Relaxed structures: Pnnm RuSb2(110) on F-43m GaAs(110)

3 cells of RuSb2(110) on 4 of GaAs(110), with [1-1-1] along [1-1-1]; the film is strained by +2.9% and +1.9% in the plane and −0.9% along its normal. The learned potential PET-MAD placed the film on the substrate, for up to three pairs of terminations. DFT then relaxed up to 6 Å on each side of the interface, with the rest of the substrate held and the rest of the film rigid, and the same atoms of each slab alone.

The interface (48 As, 48 Ga, 30 Ru and 60 Sb atoms), relaxed in r2SCAN+rVV10:
186
Lattice="7.9899 5.6497 0 -7.9899 5.6497 0 0 0 60.48" pbc="T T F"
As -0.008 1.229 7.734
As -4.003 6.878 7.734
As -0.008 6.878 7.734
As 3.987 6.878 7.734
Ga -2.005 2.421 8.403
Ga 1.99 2.421 8.403
Ga -2.005 8.071 8.403
Ga 1.99 8.071 8.403
Ga -0.001 0.015 9.888
Ga -3.996 5.665 9.888
Ga -0.001 5.665 9.888
Ga 3.994 5.665 9.888
As -5.995 4.246 9.988
As -2 4.246 9.988
As 1.995 4.246 9.988
As 5.99 4.246 9.988
As -0.001 1.387 11.954
Ga -1.998 2.811 11.985
Ga 1.997 2.811 11.985
As -3.996 7.037 11.954
As -0.001 7.037 11.954
As 3.994 7.037 11.954
Ga -1.998 8.46 11.985
Ga 1.997 8.46 11.985
Ga 0 0 13.967
As -5.992 4.237 13.967
As -1.998 4.237 13.967
As 1.998 4.237 13.967
As 5.992 4.237 13.967
Ga -3.995 5.65 13.967
Ga 0 5.65 13.967
Ga 3.995 5.65 13.967
As 0 1.412 15.964
Ga -1.998 2.825 15.964
Ga 1.998 2.825 15.964
As -3.995 7.062 15.964
As 0 7.062 15.964
As 3.995 7.062 15.964
Ga -1.998 8.475 15.964
Ga 1.997 8.475 15.964
Ga 0 0 17.962
As -5.992 4.237 17.962
As -1.998 4.237 17.962
As 1.998 4.237 17.962
As 5.992 4.237 17.962
Ga -3.995 5.65 17.962
Ga 0 5.65 17.962
Ga 3.995 5.65 17.962
As 0 1.412 19.959
Ga -1.998 2.825 19.959
Ga 1.998 2.825 19.959
As -3.995 7.062 19.959
As 0 7.062 19.959
As 3.995 7.062 19.959
Ga -1.998 8.475 19.959
Ga 1.997 8.475 19.959
Ga 0 0 21.957
As -5.992 4.237 21.957
As -1.998 4.237 21.957
As 1.998 4.237 21.957
As 5.992 4.237 21.957
Ga -3.995 5.65 21.957
Ga 0 5.65 21.957
Ga 3.995 5.65 21.957
As 0 1.412 23.954
Ga -1.998 2.825 23.954
Ga 1.998 2.825 23.954
As -3.995 7.062 23.954
As 0 7.062 23.954
As 3.995 7.062 23.954
Ga -1.998 8.475 23.954
Ga 1.997 8.475 23.954
As -6.005 4.301 25.938
Ga -0.01 5.555 25.854
Ga 4.045 5.617 25.866
As -1.967 9.876 25.902
Ga -0.015 0.067 26.016
As 2.036 4.225 25.954
As -2 4.179 26.064
Ga -3.965 5.678 26.055
As 4.051 7.199 27.713
As -0.029 6.982 27.771
Ga -2.043 8.357 27.81
Ga 1.953 8.388 27.789
Ga 2.11 2.81 27.954
As 0.051 1.488 28.087
As -4.002 6.952 28.211
Ga -1.973 2.983 28.323
Ga 3.879 5.523 29.35
As 6.092 4.456 29.479
Ga 0.003 5.55 29.736
Ga -7.697 5.533 29.954
As 2.05 9.363 30.016
As 1.913 4.047 30.107
As -2.035 4.465 30.476
Ga -3.849 6.262 30.868
Sb 0.456 7.646 31.316
Sb -2.539 8.718 31.553
Sb 3.279 5.876 31.805
Sb -7.257 5.393 32.62
Sb -4.651 3.449 32.722
Sb -1.789 1.415 32.884
Ru -2.12 3.935 33.18
Ru -4.703 5.977 33.312
Ru 4.932 4.828 33.408
Ru 1.777 7.108 33.434
Ru -0.641 8.828 33.381
Ru 0.649 2.254 33.486
Sb 0.431 4.858 34.046
Sb 3.177 2.91 34.118
Sb -2.161 6.617 34.069
Sb 3.615 6.369 35.279
Sb 6.422 4.547 35.45
Sb 0.987 8.42 35.449
Sb -2.694 3.146 35.727
Sb 0.039 1.327 35.789
Sb -5.287 5.119 35.75
Sb 3.193 2.974 37.007
Sb 0.53 4.857 37.007
Sb -2.133 6.741 37.007
Ru -0.969 2.73 37.772
Ru -3.632 4.613 37.772
Ru 3.026 5.555 37.771
Ru -6.296 6.496 37.772
Ru 0.362 7.439 37.771
Ru -2.301 9.322 37.771
Sb 5.522 6.253 38.532
Sb 2.859 8.136 38.532
Sb 0.195 10.019 38.532
Sb 0.699 2.274 39.795
Sb -1.964 4.157 39.795
Sb -4.628 6.04 39.795
Sb 2.383 4.63 40.161
Sb -0.28 6.514 40.161
Sb -2.943 8.397 40.161
Sb 5.548 6.304 41.421
Sb 2.884 8.187 41.421
Sb 0.221 10.07 41.421
Ru 0.054 1.352 42.186
Ru -2.61 3.235 42.186
Ru 4.049 4.176 42.187
Ru -5.273 5.119 42.186
Ru 1.385 6.059 42.187
Ru -1.278 7.942 42.187
Sb 2.549 2.049 42.946
Sb -0.114 3.932 42.946
Sb -2.777 5.816 42.946
Sb 3.053 5.603 44.209
Sb 0.39 7.487 44.209
Sb -2.273 9.37 44.209
Sb -0.589 0.427 44.575
Sb -3.252 2.31 44.575
Sb -5.915 4.194 44.575
Sb 2.575 2.1 45.836
Sb -0.088 3.983 45.836
Sb -2.751 5.867 45.836
Ru -1.587 1.856 46.601
Ru -4.25 3.739 46.601
Ru 2.408 4.682 46.6
Ru -6.914 5.622 46.601
Ru -0.255 6.565 46.6
Ru -2.919 8.448 46.6
Sb 4.904 5.379 47.361
Sb 2.241 7.262 47.361
Sb -0.423 9.145 47.361
Sb 0.113 1.431 48.611
Sb -2.55 3.314 48.611
Sb -5.214 5.197 48.611
Sb 1.779 3.79 49.002
Sb -0.884 5.673 49.002
Sb -3.547 7.556 49.002
Sb 4.944 5.428 50.252
Sb 2.281 7.312 50.252
Sb -0.382 9.195 50.252
Ru -0.493 0.577 50.986
Ru -3.157 2.46 50.986
Ru -5.82 4.343 50.986
Ru 3.418 3.284 51.074
Ru 0.755 5.168 51.074
Ru -1.909 7.051 51.074
Sb -0.709 3.09 51.705
Sb -3.372 4.973 51.705
Sb -6.036 6.856 51.705
Sb 2.81 5.244 52.77
Sb 0.146 7.127 52.77
Sb -2.517 9.01 52.77

The strained slab of Pnnm RuSb2(110) alone (30 Ru and 60 Sb atoms), relaxed in r2SCAN+rVV10:
90
Lattice="7.9899 5.6497 0 -7.9899 5.6497 0 0 0 35.84" pbc="T T F"
Sb 0.943 8.227 7.235
Sb 2.387 4.773 7.779
Sb -2.648 8.535 7.77
Sb -1.861 1.421 8.57
Sb -4.468 3.319 8.632
Sb -6.995 5.414 8.803
Ru 4.661 4.978 9.228
Ru 0.421 2.329 9.32
Ru 2.009 6.906 9.311
Ru -0.582 8.885 9.33
Ru -2.029 3.945 9.399
Ru -4.414 5.744 9.38
Sb 3.056 2.708 10.016
Sb 0.407 4.814 10.087
Sb -2.045 6.612 10.062
Sb 6.32 4.58 11.305
Sb 3.675 6.394 11.289
Sb 1.031 8.31 11.333
Sb 0.013 1.321 11.68
Sb -2.644 3.128 11.72
Sb -5.259 5.034 11.702
Sb 3.219 2.964 12.948
Sb 0.556 4.847 12.948
Sb -2.107 6.73 12.948
Ru -0.943 2.719 13.713
Ru -3.606 4.602 13.713
Ru 3.052 5.545 13.712
Ru -6.269 6.486 13.713
Ru 0.389 7.428 13.712
Ru -2.275 9.311 13.712
Sb 5.548 6.242 14.473
Sb 2.885 8.125 14.473
Sb 0.221 10.009 14.473
Sb 0.725 2.263 15.736
Sb -1.938 4.146 15.736
Sb -4.601 6.03 15.736
Sb 2.41 4.62 16.102
Sb -0.254 6.503 16.102
Sb -2.917 8.387 16.102
Sb 5.574 6.293 17.362
Sb 2.91 8.176 17.362
Sb 0.247 10.06 17.362
Ru 0.08 1.341 18.126
Ru -2.583 3.225 18.126
Ru 4.075 4.165 18.127
Ru -5.247 5.108 18.126
Ru 1.412 6.049 18.127
Ru -1.252 7.932 18.127
Sb 2.576 2.039 18.887
Sb -0.088 3.922 18.887
Sb -2.751 5.805 18.887
Sb 3.08 5.593 20.15
Sb 0.416 7.476 20.15
Sb -2.247 9.359 20.15
Sb -0.563 0.417 20.516
Sb -3.226 2.3 20.516
Sb -5.889 4.183 20.516
Sb 2.602 2.09 21.776
Sb -0.062 3.973 21.776
Sb -2.725 5.856 21.776
Ru -1.561 1.845 22.542
Ru -4.224 3.729 22.542
Ru 2.434 4.671 22.541
Ru -6.887 5.612 22.542
Ru -0.229 6.554 22.541
Ru -2.892 8.438 22.541
Sb 4.93 5.368 23.301
Sb 2.267 7.252 23.301
Sb -0.397 9.135 23.301
Sb 0.139 1.421 24.552
Sb -2.524 3.304 24.552
Sb -5.188 5.187 24.552
Sb 1.805 3.779 24.943
Sb -0.858 5.662 24.943
Sb -3.521 7.546 24.943
Sb 4.97 5.418 26.193
Sb 2.307 7.301 26.193
Sb -0.356 9.184 26.193
Ru -0.467 0.566 26.926
Ru -3.131 2.449 26.926
Ru -5.794 4.332 26.926
Ru 3.444 3.274 27.014
Ru 0.781 5.157 27.014
Ru -1.883 7.041 27.014
Sb -0.683 3.079 27.646
Sb -3.346 4.963 27.646
Sb -6.009 6.846 27.646
Sb 2.836 5.233 28.711
Sb 0.172 7.117 28.711
Sb -2.491 9 28.711
